Relaxed structures from a DFT study of Ir(EtCp)(cod) adsorbed on Al/Ir-terminated IrAl(110) precovered with 4.5 Al per nm²

They can include metastable forms and reference structures, such as a clean host or a free molecule. Learned potentials proposed many of the starting structures, and made any amorphous part.

A slab (Al64Ir56), relaxed in rev-vdW-DF2 with the first 56 atoms held:
120
Lattice="14.7277 0 0 -4.9092 12.1497 0 0 0 22.5" pbc="T T F"
Al 3.682 0 6
Al 11.046 0 6
Ir 1.227 0.868 6
Ir 8.591 0.868 6
Al 6.137 1.736 6
Al 13.5 1.736 6
Ir 3.682 2.603 6
Ir 11.046 2.603 6
Al 1.227 3.471 6
Al 8.591 3.471 6
Ir -1.227 4.339 6
Ir 6.137 4.339 6
Al 3.682 5.207 6
Al 11.046 5.207 6
Ir 1.227 6.075 6
Ir 8.591 6.075 6
Al -1.227 6.943 6
Al 6.137 6.943 6
Ir 3.682 7.811 6
Ir 11.046 7.811 6
Al 1.227 8.678 6
Al 8.591 8.678 6
Ir -1.227 9.546 6
Ir 6.137 9.546 6
Al -3.682 10.414 6
Al 3.682 10.414 6
Ir 1.227 11.282 6
Ir 8.591 11.282 6
Al 0 0 8.126
Al 7.364 0 8.126
Ir 4.909 0.868 8.126
Ir 12.273 0.868 8.126
Al 2.455 1.736 8.126
Al 9.819 1.736 8.126
Ir 0 2.603 8.126
Ir 7.364 2.603 8.126
Al 4.909 3.471 8.126
Al 12.273 3.471 8.126
Ir 2.455 4.339 8.126
Ir 9.819 4.339 8.126
Al 0 5.207 8.126
Al 7.364 5.207 8.126
Ir -2.455 6.075 8.126
Ir 4.909 6.075 8.126
Al 2.455 6.943 8.126
Al 9.819 6.943 8.126
Ir 0 7.811 8.126
Ir 7.364 7.811 8.126
Al -2.455 8.678 8.126
Al 4.909 8.678 8.126
Ir 2.455 9.546 8.126
Ir 9.819 9.546 8.126
Al 0 10.414 8.126
Al 7.364 10.414 8.126
Ir -2.455 11.282 8.126
Ir 4.909 11.282 8.126
Ir 1.241 0.873 10.221
Ir 8.605 0.873 10.221
Al 6.118 1.724 10.247
Al 13.482 1.724 10.247
Ir 3.682 2.603 10.242
Ir 11.046 2.603 10.242
Al 1.245 3.483 10.247
Al 8.609 3.483 10.247
Ir -1.241 4.334 10.221
Ir 6.123 4.334 10.221
Ir 1.233 6.086 10.232
Ir 8.597 6.086 10.232
Ir 3.67 7.798 10.232
Ir 11.034 7.798 10.232
Al 1.227 8.678 10.234
Al 8.591 8.678 10.234
Ir -1.215 9.559 10.232
Ir 6.148 9.559 10.232
Ir 1.222 11.271 10.232
Ir 8.586 11.271 10.232
Al 3.699 0.004 10.26
Al 11.063 0.004 10.26
Al 3.664 5.203 10.26
Al 11.028 5.203 10.26
Al -1.232 6.945 10.269
Al 6.132 6.945 10.268
Al -3.677 10.412 10.268
Al 3.686 10.412 10.269
Ir 0 2.604 12.317
Ir 7.364 2.603 12.317
Al -0.013 5.216 12.323
Al 7.351 5.216 12.322
Al -2.455 8.678 12.322
Al 4.909 8.678 12.322
Al -4.896 12.141 12.322
Al 2.468 12.141 12.323
Ir 4.966 0.898 12.405
Ir 12.33 0.898 12.405
Al 2.503 1.697 12.449
Al 9.867 1.698 12.45
Al 4.861 3.51 12.449
Al 12.224 3.51 12.45
Ir 2.398 4.309 12.405
Ir 9.761 4.309 12.405
Ir 4.887 6.071 12.372
Ir 12.251 6.072 12.373
Ir 0.019 7.834 12.365
Ir 7.383 7.834 12.365
Ir 2.436 9.523 12.365
Ir 9.799 9.523 12.365
Ir -2.433 11.286 12.372
Ir 4.931 11.286 12.373
Al 2.442 6.92 12.577
Al 9.806 6.92 12.577
Al 0.012 10.437 12.577
Al 7.376 10.437 12.577
Al -1.218 6.943 14.264
Al 6.146 6.943 14.263
Al -3.692 10.414 14.263
Al 3.672 10.414 14.264
Al 6.243 1.737 14.388
Al 13.607 1.736 14.388
Al 1.121 3.471 14.388
Al 8.484 3.472 14.388

A slab (Al64Ir56), relaxed in rev-vdW-DF2 with the first 56 atoms held:
120
Lattice="14.7277 0 0 -4.9092 12.1497 0 0 0 22.5" pbc="T T F"
Al 3.682 0 6
Al 11.046 0 6
Ir 1.227 0.868 6
Ir 8.591 0.868 6
Al 6.137 1.736 6
Al 13.5 1.736 6
Ir 3.682 2.603 6
Ir 11.046 2.603 6
Al 1.227 3.471 6
Al 8.591 3.471 6
Ir -1.227 4.339 6
Ir 6.137 4.339 6
Al 3.682 5.207 6
Al 11.046 5.207 6
Ir 1.227 6.075 6
Ir 8.591 6.075 6
Al -1.227 6.943 6
Al 6.137 6.943 6
Ir 3.682 7.811 6
Ir 11.046 7.811 6
Al 1.227 8.678 6
Al 8.591 8.678 6
Ir -1.227 9.546 6
Ir 6.137 9.546 6
Al -3.682 10.414 6
Al 3.682 10.414 6
Ir 1.227 11.282 6
Ir 8.591 11.282 6
Al 0 0 8.126
Al 7.364 0 8.126
Ir 4.909 0.868 8.126
Ir 12.273 0.868 8.126
Al 2.455 1.736 8.126
Al 9.819 1.736 8.126
Ir 0 2.603 8.126
Ir 7.364 2.603 8.126
Al 4.909 3.471 8.126
Al 12.273 3.471 8.126
Ir 2.455 4.339 8.126
Ir 9.819 4.339 8.126
Al 0 5.207 8.126
Al 7.364 5.207 8.126
Ir -2.455 6.075 8.126
Ir 4.909 6.075 8.126
Al 2.455 6.943 8.126
Al 9.819 6.943 8.126
Ir 0 7.811 8.126
Ir 7.364 7.811 8.126
Al -2.455 8.678 8.126
Al 4.909 8.678 8.126
Ir 2.455 9.546 8.126
Ir 9.819 9.546 8.126
Al 0 10.414 8.126
Al 7.364 10.414 8.126
Ir -2.455 11.282 8.126
Ir 4.909 11.282 8.126
Ir 1.22 0.855 10.231
Ir 8.581 0.856 10.234
Al 13.508 1.734 10.233
Ir 3.698 2.614 10.234
Ir 11.054 2.61 10.218
Al 8.572 3.454 10.242
Ir -1.221 4.335 10.238
Ir 6.124 4.33 10.236
Al 11.071 5.217 10.246
Ir 1.227 6.075 10.243
Ir 8.591 6.075 10.199
Al 6.112 6.933 10.246
Ir 3.675 7.814 10.238
Ir 11.059 7.82 10.236
Al 8.61 8.695 10.242
Ir -1.244 9.536 10.234
Ir 6.129 9.539 10.218
Al 3.675 10.416 10.233
Ir 1.235 11.295 10.231
Ir 8.602 11.293 10.234
Al 3.682 0 10.272
Al 11.046 0 10.264
Al 6.147 1.742 10.264
Al 1.234 3.476 10.278
Al 3.693 5.213 10.262
Al -1.238 6.937 10.263
Al 1.221 8.673 10.278
Al -3.693 10.408 10.264
Al 2.464 1.726 12.316
Al 9.822 1.736 12.33
Ir 9.821 4.339 12.317
Al 7.369 5.2 12.33
Al 9.814 6.95 12.33
Ir 7.362 7.81 12.317
Al -0.009 10.424 12.316
Al 7.361 10.414 12.33
Ir 4.932 0.89 12.374
Ir 12.29 0.873 12.361
Ir 0.002 2.586 12.364
Ir 7.4 2.624 12.406
Al 12.309 3.433 12.449
Ir 2.477 4.345 12.376
Al -0.041 5.244 12.435
Ir 12.223 6.039 12.406
Ir 4.96 6.111 12.406
Al 2.496 6.906 12.435
Ir -0.022 7.805 12.376
Al 4.873 8.717 12.449
Ir 9.783 9.526 12.406
Ir 2.453 9.564 12.364
Ir -2.477 11.26 12.374
Ir 4.893 11.276 12.361
Al 7.365 0.012 12.579
Al 4.928 3.492 12.578
Al -2.473 8.657 12.578
Al 9.817 12.137 12.578
Al 3.682 0 14.263
Al 11.046 0 14.263
Al 1.261 3.429 14.265
Al 1.194 8.721 14.265
Al 8.653 3.516 14.384
Al 10.947 5.2 14.393
Al 6.235 6.949 14.393
Al 8.53 8.633 14.384

A slab (Al64Ir56), relaxed in rev-vdW-DF2 with the first 56 atoms held:
120
Lattice="14.7277 0 0 -4.9092 12.1497 0 0 0 22.5" pbc="T T F"
Al 3.682 0 6
Al 11.046 0 6
Ir 1.227 0.868 6
Ir 8.591 0.868 6
Al 6.137 1.736 6
Al 13.5 1.736 6
Ir 3.682 2.603 6
Ir 11.046 2.603 6
Al 1.227 3.471 6
Al 8.591 3.471 6
Ir -1.227 4.339 6
Ir 6.137 4.339 6
Al 3.682 5.207 6
Al 11.046 5.207 6
Ir 1.227 6.075 6
Ir 8.591 6.075 6
Al -1.227 6.943 6
Al 6.137 6.943 6
Ir 3.682 7.811 6
Ir 11.046 7.811 6
Al 1.227 8.678 6
Al 8.591 8.678 6
Ir -1.227 9.546 6
Ir 6.137 9.546 6
Al -3.682 10.414 6
Al 3.682 10.414 6
Ir 1.227 11.282 6
Ir 8.591 11.282 6
Al 0 0 8.126
Al 7.364 0 8.126
Ir 4.909 0.868 8.126
Ir 12.273 0.868 8.126
Al 2.455 1.736 8.126
Al 9.819 1.736 8.126
Ir 0 2.603 8.126
Ir 7.364 2.603 8.126
Al 4.909 3.471 8.126
Al 12.273 3.471 8.126
Ir 2.455 4.339 8.126
Ir 9.819 4.339 8.126
Al 0 5.207 8.126
Al 7.364 5.207 8.126
Ir -2.455 6.075 8.126
Ir 4.909 6.075 8.126
Al 2.455 6.943 8.126
Al 9.819 6.943 8.126
Ir 0 7.811 8.126
Ir 7.364 7.811 8.126
Al -2.455 8.678 8.126
Al 4.909 8.678 8.126
Ir 2.455 9.546 8.126
Ir 9.819 9.546 8.126
Al 0 10.414 8.126
Al 7.364 10.414 8.126
Ir -2.455 11.282 8.126
Ir 4.909 11.282 8.126
Ir 1.215 0.86 10.232
Ir 8.586 0.853 10.239
Al 6.145 1.732 10.25
Al 13.499 1.737 10.243
Ir 3.695 2.613 10.231
Ir 11.043 2.618 10.248
Ir -1.224 4.333 10.24
Ir 6.112 4.322 10.2
Ir 1.227 6.074 10.24
Ir 8.591 6.075 10.175
Al -1.229 6.935 10.249
Ir 3.679 7.816 10.241
Ir 11.07 7.828 10.2
Ir -1.24 9.537 10.23
Ir 6.139 9.533 10.248
Al 3.683 10.412 10.243
Ir 1.24 11.289 10.232
Ir 8.597 11.296 10.239
Al 3.682 0.001 10.27
Al 11.045 0.001 10.284
Al 8.592 3.442 10.26
Al 1.226 3.475 10.279
Al 3.683 5.213 10.25
Al 11.072 5.191 10.265
Al 6.11 6.958 10.266
Al 1.228 8.674 10.279
Al 8.59 8.707 10.261
Al -3.69 10.418 10.251
Al 7.362 5.198 12.158
Al 9.822 6.953 12.158
Al 2.459 1.725 12.314
Al -0.004 10.424 12.312
Ir 4.93 0.886 12.365
Ir 12.282 0.879 12.377
Al 9.793 1.753 12.39
Ir -0.01 2.593 12.373
Ir 7.362 2.614 12.384
Ir 2.473 4.343 12.368
Ir 9.811 4.351 12.441
Al -0.038 5.241 12.436
Ir 4.94 6.079 12.385
Ir 12.242 6.069 12.385
Al 2.495 6.91 12.437
Ir -0.02 7.806 12.367
Ir 7.369 7.8 12.441
Ir 9.82 9.534 12.385
Ir 2.464 9.555 12.373
Al 7.39 10.398 12.39
Ir -2.475 11.264 12.365
Ir 4.897 11.269 12.377
Al 12.294 3.462 12.521
Al 4.89 8.688 12.522
Al 7.37 0.005 12.577
Al 4.92 3.487 12.583
Al -2.466 8.663 12.584
Al 9.813 12.145 12.577
Al 11.044 -0.001 14.279
Al 1.27 3.42 14.269
Al 1.181 8.73 14.269
Al -1.226 12.148 14.264
Al 8.139 3.924 14.353
Al 10.75 5.793 14.357
Al 6.429 6.354 14.356
Al 9.043 8.227 14.353

A slab (Al64Ir56), relaxed in rev-vdW-DF2 with the first 56 atoms held:
120
Lattice="14.7277 0 0 -4.9092 12.1497 0 0 0 22.5" pbc="T T F"
Al 3.682 0 6
Al 11.046 0 6
Ir 1.227 0.868 6
Ir 8.591 0.868 6
Al 6.137 1.736 6
Al 13.5 1.736 6
Ir 3.682 2.603 6
Ir 11.046 2.603 6
Al 1.227 3.471 6
Al 8.591 3.471 6
Ir -1.227 4.339 6
Ir 6.137 4.339 6
Al 3.682 5.207 6
Al 11.046 5.207 6
Ir 1.227 6.075 6
Ir 8.591 6.075 6
Al -1.227 6.943 6
Al 6.137 6.943 6
Ir 3.682 7.811 6
Ir 11.046 7.811 6
Al 1.227 8.678 6
Al 8.591 8.678 6
Ir -1.227 9.546 6
Ir 6.137 9.546 6
Al -3.682 10.414 6
Al 3.682 10.414 6
Ir 1.227 11.282 6
Ir 8.591 11.282 6
Al 0 0 8.126
Al 7.364 0 8.126
Ir 4.909 0.868 8.126
Ir 12.273 0.868 8.126
Al 2.455 1.736 8.126
Al 9.819 1.736 8.126
Ir 0 2.603 8.126
Ir 7.364 2.603 8.126
Al 4.909 3.471 8.126
Al 12.273 3.471 8.126
Ir 2.455 4.339 8.126
Ir 9.819 4.339 8.126
Al 0 5.207 8.126
Al 7.364 5.207 8.126
Ir -2.455 6.075 8.126
Ir 4.909 6.075 8.126
Al 2.455 6.943 8.126
Al 9.819 6.943 8.126
Ir 0 7.811 8.126
Ir 7.364 7.811 8.126
Al -2.455 8.678 8.126
Al 4.909 8.678 8.126
Ir 2.455 9.546 8.126
Ir 9.819 9.546 8.126
Al 0 10.414 8.126
Al 7.364 10.414 8.126
Ir -2.455 11.282 8.126
Ir 4.909 11.282 8.126
Ir 1.22 0.859 10.238
Ir 8.582 0.857 10.229
Al 6.139 1.74 10.214
Al 13.497 1.734 10.232
Ir 3.69 2.611 10.225
Ir 11.049 2.613 10.239
Ir -1.251 4.329 10.235
Ir 6.16 4.311 10.214
Al 3.704 5.228 10.243
Ir 1.229 6.078 10.216
Ir 8.596 6.072 10.244
Al -1.255 6.927 10.247
Al 6.117 6.935 10.244
Ir 3.668 7.839 10.221
Ir 11.046 7.814 10.245
Al 1.249 8.685 10.247
Ir -1.231 9.544 10.225
Ir 6.127 9.54 10.23
Ir 1.233 11.292 10.227
Ir 8.61 11.29 10.229
Al 1.219 3.47 10.263
Al 8.6 3.481 10.271
Al 11.043 5.204 10.295
Al 8.597 8.677 10.276
Al -3.671 10.426 10.26
Al 3.677 10.396 10.261
Al -1.238 12.148 10.256
Al 6.141 12.146 10.27
Al 2.454 1.746 12.332
Al 9.821 1.718 12.326
Ir 2.448 4.342 12.347
Al -0.004 5.197 12.324
Ir 4.919 6.095 12.277
Ir -0.002 7.804 12.312
Al 0.007 10.421 12.333
Al 7.369 10.422 12.314
Ir 4.96 0.915 12.352
Ir 12.297 0.886 12.363
Ir -0.034 2.584 12.361
Ir 7.314 2.561 12.368
Al 4.881 3.564 12.447
Ir 9.756 4.293 12.426
Al 7.312 5.251 12.449
Ir -2.411 6.109 12.417
Al 2.507 6.899 12.448
Al 9.853 6.887 12.434
Ir 7.356 7.814 12.354
Al -2.478 8.733 12.45
Ir 2.407 9.494 12.413
Ir 9.835 9.568 12.374
Ir -2.397 11.327 12.411
Ir 4.905 11.256 12.372
Al 2.489 12.07 12.444
Al 12.252 3.496 12.574
Al 4.897 8.656 12.574
Al -4.894 12.146 12.576
Al 1.205 3.477 14.26
Al 8.558 8.719 14.263
Al 6.152 12.148 14.262
Al 3.785 0.04 14.373
Al 8.545 3.359 14.383
Al -1.127 6.955 14.391
Al 1.104 8.673 14.39
Al 6.131 1.728 14.473

A slab (Al64C15H21Ir57), relaxed in rev-vdW-DF2 with the first 56 atoms held:
157
Lattice="14.7277 0 0 -4.9092 12.1497 0 0 0 27.5" pbc="T T F"
Al 3.682 0 6
Al 11.046 0 6
Ir 1.227 0.868 6
Ir 8.591 0.868 6
Al 6.137 1.736 6
Al 13.5 1.736 6
Ir 3.682 2.603 6
Ir 11.046 2.603 6
Al 1.227 3.471 6
Al 8.591 3.471 6
Ir -1.227 4.339 6
Ir 6.137 4.339 6
Al 3.682 5.207 6
Al 11.046 5.207 6
Ir 1.227 6.075 6
Ir 8.591 6.075 6
Al -1.227 6.943 6
Al 6.137 6.943 6
Ir 3.682 7.811 6
Ir 11.046 7.811 6
Al 1.227 8.678 6
Al 8.591 8.678 6
Ir -1.227 9.546 6
Ir 6.137 9.546 6
Al -3.682 10.414 6
Al 3.682 10.414 6
Ir 1.227 11.282 6
Ir 8.591 11.282 6
Al 0 0 8.126
Al 7.364 0 8.126
Ir 4.909 0.868 8.126
Ir 12.273 0.868 8.126
Al 2.455 1.736 8.126
Al 9.819 1.736 8.126
Ir 0 2.603 8.126
Ir 7.364 2.603 8.126
Al 4.909 3.471 8.126
Al 12.273 3.471 8.126
Ir 2.455 4.339 8.126
Ir 9.819 4.339 8.126
Al 0 5.207 8.126
Al 7.364 5.207 8.126
Ir -2.455 6.075 8.126
Ir 4.909 6.075 8.126
Al 2.455 6.943 8.126
Al 9.819 6.943 8.126
Ir 0 7.811 8.126
Ir 7.364 7.811 8.126
Al -2.455 8.678 8.126
Al 4.909 8.678 8.126
Ir 2.455 9.546 8.126
Ir 9.819 9.546 8.126
Al 0 10.414 8.126
Al 7.364 10.414 8.126
Ir -2.455 11.282 8.126
Ir 4.909 11.282 8.126
Ir 1.232 0.895 10.208
Ir 8.6 0.873 10.219
Al 6.118 1.724 10.248
Ir 3.685 2.603 10.232
Ir 11.041 2.611 10.236
Ir -1.235 4.328 10.246
Ir 6.129 4.334 10.22
Al 3.667 5.205 10.248
Ir 1.23 6.086 10.233
Ir 8.598 6.089 10.233
Ir 3.671 7.798 10.231
Ir 11.044 7.788 10.228
Al 1.226 8.676 10.235
Ir -1.212 9.547 10.229
Ir 6.148 9.557 10.229
Ir 1.223 11.27 10.232
Ir 8.572 11.273 10.19
Al 11.057 0.007 10.252
Al 13.477 1.745 10.269
Al 1.225 3.478 10.279
Al 8.615 3.486 10.251
Al 11.032 5.198 10.266
Al -1.231 6.943 10.28
Al 6.136 6.947 10.268
Al 8.607 8.687 10.252
Al -3.673 10.402 10.267
Al 3.685 10.411 10.27
Al -1.212 12.143 10.271
Al 14.715 0 12.204
Ir 7.37 2.606 12.319
Al 7.36 5.221 12.329
Al 4.91 8.68 12.318
Al 2.471 12.136 12.329
Ir 4.979 0.898 12.405
Ir 12.303 0.88 12.381
Al 2.511 1.665 12.404
Ir -0.015 2.595 12.448
Al 4.861 3.506 12.446
Ir 2.421 4.31 12.378
Ir 9.772 4.313 12.413
Al 0.003 5.199 12.369
Ir 4.892 6.07 12.363
Ir 12.248 6.066 12.376
Ir 0.017 7.833 12.366
Ir 7.385 7.84 12.362
Al -2.487 8.715 12.374
Ir 2.434 9.521 12.366
Ir 9.825 9.568 12.359
Ir -2.456 11.279 12.36
Ir 4.931 11.286 12.365
Al 9.874 1.704 12.451
Al 12.241 3.482 12.528
Al 2.436 6.91 12.578
Al 9.818 6.952 12.558
Al -0.012 10.437 12.568
Al 7.401 10.446 12.581
Al -1.252 6.988 14.233
Al 1.377 3.298 14.341
Al 6.134 6.956 14.263
Al 3.687 10.399 14.264
Al -3.937 10.913 14.333
Al 13.695 1.212 14.439
Al 6.238 1.755 14.388
Al 8.496 3.468 14.39
H 7.787 10.502 15.118
H 8.584 8.379 15.462
H 10.849 8.549 15.505
H -0.143 5.372 15.608
C 8.373 10.425 16.045
C 1.506 3.003 16.326
C 8.89 9.01 16.312
Ir 9.812 12.078 16.259
C 10.423 8.901 16.465
H 2.479 3.464 16.585
H -2.574 10.3 16.628
C 0.101 5.19 16.692
H 1.049 5.741 16.838
C 1.393 1.586 16.878
C 0.341 3.733 16.908
C -3.643 10.21 16.867
H 7.12 11.976 16.868
H 2.333 1.095 17.148
C 7.962 11.31 17.089
H 10.688 8.119 17.203
H 8.384 8.599 17.201
H -1.98 5.335 17.326
H -1.101 6.882 17.348
C -1.007 5.801 17.542
C -0.418 2.87 17.647
C 0.237 1.58 17.748
C -4.101 10.929 17.997
H 13.386 3.123 18.169
H -3.36 11.575 18.478
H -0.795 5.67 18.613
C 8.127 10.994 18.561
H 0.172 1.041 18.694
H 9.494 9.319 18.881
H 7.331 10.298 18.893
C 9.518 10.419 18.909
H 7.968 11.925 19.127
H 9.767 10.684 19.948

A slab (Al64C15H21Ir57), relaxed in rev-vdW-DF2 with the first 56 atoms held:
157
Lattice="14.7277 0 0 -4.9092 12.1497 0 0 0 27.5" pbc="T T F"
Al 3.682 0 6
Al 11.046 0 6
Ir 1.227 0.868 6
Ir 8.591 0.868 6
Al 6.137 1.736 6
Al 13.5 1.736 6
Ir 3.682 2.603 6
Ir 11.046 2.603 6
Al 1.227 3.471 6
Al 8.591 3.471 6
Ir -1.227 4.339 6
Ir 6.137 4.339 6
Al 3.682 5.207 6
Al 11.046 5.207 6
Ir 1.227 6.075 6
Ir 8.591 6.075 6
Al -1.227 6.943 6
Al 6.137 6.943 6
Ir 3.682 7.811 6
Ir 11.046 7.811 6
Al 1.227 8.678 6
Al 8.591 8.678 6
Ir -1.227 9.546 6
Ir 6.137 9.546 6
Al -3.682 10.414 6
Al 3.682 10.414 6
Ir 1.227 11.282 6
Ir 8.591 11.282 6
Al 0 0 8.126
Al 7.364 0 8.126
Ir 4.909 0.868 8.126
Ir 12.273 0.868 8.126
Al 2.455 1.736 8.126
Al 9.819 1.736 8.126
Ir 0 2.603 8.126
Ir 7.364 2.603 8.126
Al 4.909 3.471 8.126
Al 12.273 3.471 8.126
Ir 2.455 4.339 8.126
Ir 9.819 4.339 8.126
Al 0 5.207 8.126
Al 7.364 5.207 8.126
Ir -2.455 6.075 8.126
Ir 4.909 6.075 8.126
Al 2.455 6.943 8.126
Al 9.819 6.943 8.126
Ir 0 7.811 8.126
Ir 7.364 7.811 8.126
Al -2.455 8.678 8.126
Al 4.909 8.678 8.126
Ir 2.455 9.546 8.126
Ir 9.819 9.546 8.126
Al 0 10.414 8.126
Al 7.364 10.414 8.126
Ir -2.455 11.282 8.126
Ir 4.909 11.282 8.126
Al 11.056 -0.001 10.246
Ir 8.599 0.874 10.219
Al 6.111 1.721 10.25
Ir 3.681 2.602 10.243
Ir 11.042 2.601 10.233
Al 8.608 3.482 10.247
Ir -1.239 4.314 10.208
Ir 6.127 4.332 10.217
Ir 1.248 6.09 10.194
Ir 8.598 6.087 10.231
Ir 3.674 7.805 10.227
Ir 11.038 7.799 10.239
Al 8.597 8.68 10.235
Ir -1.22 9.562 10.237
Ir 6.147 9.557 10.23
Ir 1.219 11.271 10.236
Ir 8.586 11.27 10.233
Al 3.691 0.005 10.268
Ir 1.228 0.886 10.253
Al 13.495 1.724 10.27
Al 1.246 3.464 10.258
Al 3.679 5.201 10.252
Al 11.03 5.214 10.285
Al 6.137 6.946 10.269
Al -1.239 6.961 10.271
Al 1.215 8.682 10.251
Al -3.676 10.41 10.284
Al 3.683 10.415 10.269
Al -0.005 5.227 12.172
Ir 7.353 2.6 12.318
Al 7.349 5.221 12.323
Al 4.914 8.681 12.326
Al 2.461 12.144 12.33
Al 9.816 12.138 12.348
Ir 4.95 0.894 12.412
Ir 12.302 0.889 12.383
Al 4.861 3.509 12.447
Al 12.215 3.517 12.399
Ir 2.414 4.324 12.388
Ir 9.747 4.304 12.403
Ir -2.435 6.086 12.398
Ir 4.895 6.077 12.371
Ir 0.001 7.807 12.383
Ir 7.39 7.836 12.363
Al -2.435 8.658 12.395
Ir 2.44 9.531 12.37
Ir 9.806 9.52 12.371
Ir -2.436 11.287 12.387
Ir 4.927 11.287 12.365
Al 2.496 1.717 12.516
Al 9.863 1.702 12.457
Ir 0.008 2.619 12.45
Al 2.437 6.929 12.474
Al 9.832 6.918 12.571
Al 0.002 10.418 12.568
Al 7.379 10.435 12.572
Al 0.942 3.962 14.333
Al -0.927 6.522 14.32
Al 6.154 6.962 14.276
Al -3.718 10.436 14.286
Al 3.691 10.415 14.277
Al 6.223 1.739 14.398
Al 13.449 1.696 14.351
Al 8.451 3.471 14.387
H 12.479 4.047 14.698
H 2.998 5.638 15.053
H 1.508 7.9 15.09
H 11.303 2.98 15.457
C 12.207 3.579 15.671
H 11.049 5.341 15.927
C 2.427 6.009 15.905
C 1.665 7.232 15.937
H 0.526 9.867 15.985
C 13.334 2.644 16.121
H -0.95 8.893 16.11
H 0.794 2.699 16.205
Ir 0.304 5.465 16.393
C 11.775 4.767 16.528
C -0.07 3.282 16.619
C -0.216 9.472 16.695
H 12.954 1.983 16.923
H -2.122 6.76 16.924
C -1.855 5.697 16.991
H -0.745 10.327 17.137
C 2.483 5.489 17.245
C 1.194 7.43 17.267
H 11.229 4.405 17.42
H 3.007 4.585 17.548
C 0.437 8.618 17.78
C 0.038 3.115 18.147
C -1.03 5.364 18.107
C 1.735 6.349 18.073
H -0.115 2.054 18.421
H 1.15 9.238 18.356
H 1.039 3.401 18.504
H -0.319 8.289 18.515
H 12.714 3.535 18.693
C -1.023 4.01 18.791
H -0.758 6.202 18.753
H 1.561 6.212 19.139
H -0.832 4.138 19.867

A slab (Al64C15H21Ir57), relaxed in rev-vdW-DF2 with the first 56 atoms held:
157
Lattice="14.7277 0 0 -4.9092 12.1497 0 0 0 27.5" pbc="T T F"
Al 3.682 0 6
Al 11.046 0 6
Ir 1.227 0.868 6
Ir 8.591 0.868 6
Al 6.137 1.736 6
Al 13.5 1.736 6
Ir 3.682 2.603 6
Ir 11.046 2.603 6
Al 1.227 3.471 6
Al 8.591 3.471 6
Ir -1.227 4.339 6
Ir 6.137 4.339 6
Al 3.682 5.207 6
Al 11.046 5.207 6
Ir 1.227 6.075 6
Ir 8.591 6.075 6
Al -1.227 6.943 6
Al 6.137 6.943 6
Ir 3.682 7.811 6
Ir 11.046 7.811 6
Al 1.227 8.678 6
Al 8.591 8.678 6
Ir -1.227 9.546 6
Ir 6.137 9.546 6
Al -3.682 10.414 6
Al 3.682 10.414 6
Ir 1.227 11.282 6
Ir 8.591 11.282 6
Al 0 0 8.126
Al 7.364 0 8.126
Ir 4.909 0.868 8.126
Ir 12.273 0.868 8.126
Al 2.455 1.736 8.126
Al 9.819 1.736 8.126
Ir 0 2.603 8.126
Ir 7.364 2.603 8.126
Al 4.909 3.471 8.126
Al 12.273 3.471 8.126
Ir 2.455 4.339 8.126
Ir 9.819 4.339 8.126
Al 0 5.207 8.126
Al 7.364 5.207 8.126
Ir -2.455 6.075 8.126
Ir 4.909 6.075 8.126
Al 2.455 6.943 8.126
Al 9.819 6.943 8.126
Ir 0 7.811 8.126
Ir 7.364 7.811 8.126
Al -2.455 8.678 8.126
Al 4.909 8.678 8.126
Ir 2.455 9.546 8.126
Ir 9.819 9.546 8.126
Al 0 10.414 8.126
Al 7.364 10.414 8.126
Ir -2.455 11.282 8.126
Ir 4.909 11.282 8.126
Ir 1.239 0.873 10.219
Ir 8.598 0.879 10.218
Al 6.116 1.723 10.248
Al 13.484 1.726 10.248
Ir 3.681 2.604 10.242
Ir 11.049 2.611 10.241
Al 1.248 3.485 10.25
Ir -1.237 4.335 10.22
Ir 6.126 4.334 10.226
Ir 1.231 6.088 10.235
Ir 8.601 6.081 10.235
Ir 3.672 7.792 10.225
Ir 11.033 7.799 10.233
Al 1.231 8.681 10.243
Al 8.59 8.677 10.233
Ir -1.219 9.554 10.234
Ir 6.152 9.554 10.224
Ir 1.213 11.273 10.229
Ir 8.588 11.272 10.232
Al 3.694 0 10.257
Al 11.064 0.002 10.268
Al 8.605 3.481 10.256
Al 3.665 5.204 10.26
Al 11.033 5.207 10.256
Al -1.231 6.945 10.271
Al 6.134 6.944 10.271
Al -3.679 10.411 10.271
Al 3.68 10.409 10.263
Ir 0.006 2.607 12.32
Ir 7.346 2.595 12.334
Al -0.01 5.217 12.328
Al 7.356 5.218 12.345
Al -2.459 8.678 12.325
Al 4.899 8.691 12.323
Ir 4.901 11.268 12.348
Al -4.895 12.141 12.327
Al 2.46 12.132 12.336
Ir 4.954 0.893 12.402
Ir 12.342 0.905 12.406
Al 2.5 1.7 12.444
Al 9.873 1.671 12.408
Ir 2.403 4.318 12.407
Ir 9.775 4.314 12.411
Ir 4.887 6.072 12.369
Ir 12.253 6.071 12.374
Ir 0.016 7.834 12.369
Ir 7.384 7.835 12.363
Ir 2.452 9.536 12.36
Ir 9.791 9.524 12.368
Ir -2.436 11.282 12.372
Al 4.86 3.51 12.453
Al 12.23 3.511 12.453
Al 2.452 6.942 12.574
Al 9.807 6.922 12.576
Al 0.031 10.439 12.577
Al 7.351 10.441 12.557
Al 8.597 3.371 14.325
Al -1.218 6.949 14.272
Al 6.088 7.024 14.253
Al -3.694 10.411 14.268
Al 3.701 10.416 14.286
Al 6.109 1.706 14.406
Al 13.61 1.755 14.395
Al 1.134 3.469 14.392
H 8.336 0.921 15.148
H 6.529 4.683 15.566
H 6.957 9.611 15.674
C 8.651 0.215 16.035
H 10.841 0.655 15.962
H 8.71 5.615 16.003
C 3.039 11.117 16.213
C 5.132 12.096 16.179
Ir 7.656 2.204 16.285
H 1.96 10.986 16.285
C 7.071 4.316 16.454
C 4.036 10.118 16.501
C 5.326 10.743 16.475
C 6.661 10.078 16.635
H 3.82 9.095 16.811
H 7.416 10.858 16.827
C 8.195 5.23 16.903
H 5.277 3.292 17.041
H 10.302 2.696 17.216
C 6.305 3.509 17.345
H 7.763 6.12 17.399
H 6.021 8.186 17.524
C 9.361 3.054 17.645
H 10.218 5.015 17.638
C 6.707 9.02 17.74
C 9.236 4.555 17.826
H 7.72 8.601 17.831
H 9.005 1.113 18.444
C 8.596 2.124 18.355
H 6.423 9.448 18.713
C 6.527 3.538 18.853
H 8.995 4.769 18.879
H 6.881 4.538 19.147
C 7.502 2.452 19.342
H 5.558 3.4 19.354
H 6.939 1.524 19.532
H 7.944 2.746 20.315
